Relaxed crystal structures

CeRh3 (Pm-3m), relaxed in r2SCAN:
{"group": "Pm-3m", "cell": {"a": 4.032}, "sites": [["Ce", "1a", 0, 0, 0], ["Rh", "3c", 0, 0.5, 0.5]]}

CeMg (P4/mmm), relaxed in r2SCAN:
{"group": "P4/mmm", "cell": {"a": 3.826, "c": 4.101}, "sites": [["Ce", "1a", 0, 0, 0], ["Mg", "1d", 0.5, 0.5, 0.5]]}

LaMg (Pm-3m), no spin, relaxed in r2SCAN:
{"group": "Pm-3m", "cell": {"a": 3.979}, "sites": [["La", "1a", 0, 0, 0], ["Mg", "1b", 0.5, 0.5, 0.5]]}

Ce3In (Pm-3m), relaxed in r2SCAN:
{"group": "Pm-3m", "cell": {"a": 4.896}, "sites": [["In", "1a", 0, 0, 0], ["Ce", "3c", 0, 0.5, 0.5]]}

Ce3Sn (Pm-3m), relaxed in r2SCAN:
{"group": "Pm-3m", "cell": {"a": 4.874}, "sites": [["Sn", "1a", 0, 0, 0], ["Ce", "3c", 0, 0.5, 0.5]]}

Ce3Si (Pm-3m), relaxed in r2SCAN:
{"group": "Pm-3m", "cell": {"a": 4.615}, "sites": [["Si", "1a", 0, 0, 0], ["Ce", "3c", 0, 0.5, 0.5]]}

CeSn3 (Pm-3m), relaxed in r2SCAN:
{"group": "Pm-3m", "cell": {"a": 4.723}, "sites": [["Ce", "1a", 0, 0, 0], ["Sn", "3c", 0, 0.5, 0.5]]}

CeIn (Pm-3m), relaxed in r2SCAN:
{"group": "Pm-3m", "cell": {"a": 3.886}, "sites": [["Ce", "1a", 0, 0, 0], ["In", "1b", 0.5, 0.5, 0.5]]}

CeTl (Pm-3m), relaxed in r2SCAN:
{"group": "Pm-3m", "cell": {"a": 3.915}, "sites": [["Ce", "1a", 0, 0, 0], ["Tl", "1b", 0.5, 0.5, 0.5]]}

CeAl (Pm-3m), relaxed in r2SCAN:
{"group": "Pm-3m", "cell": {"a": 3.723}, "sites": [["Ce", "1a", 0, 0, 0], ["Al", "1b", 0.5, 0.5, 0.5]]}
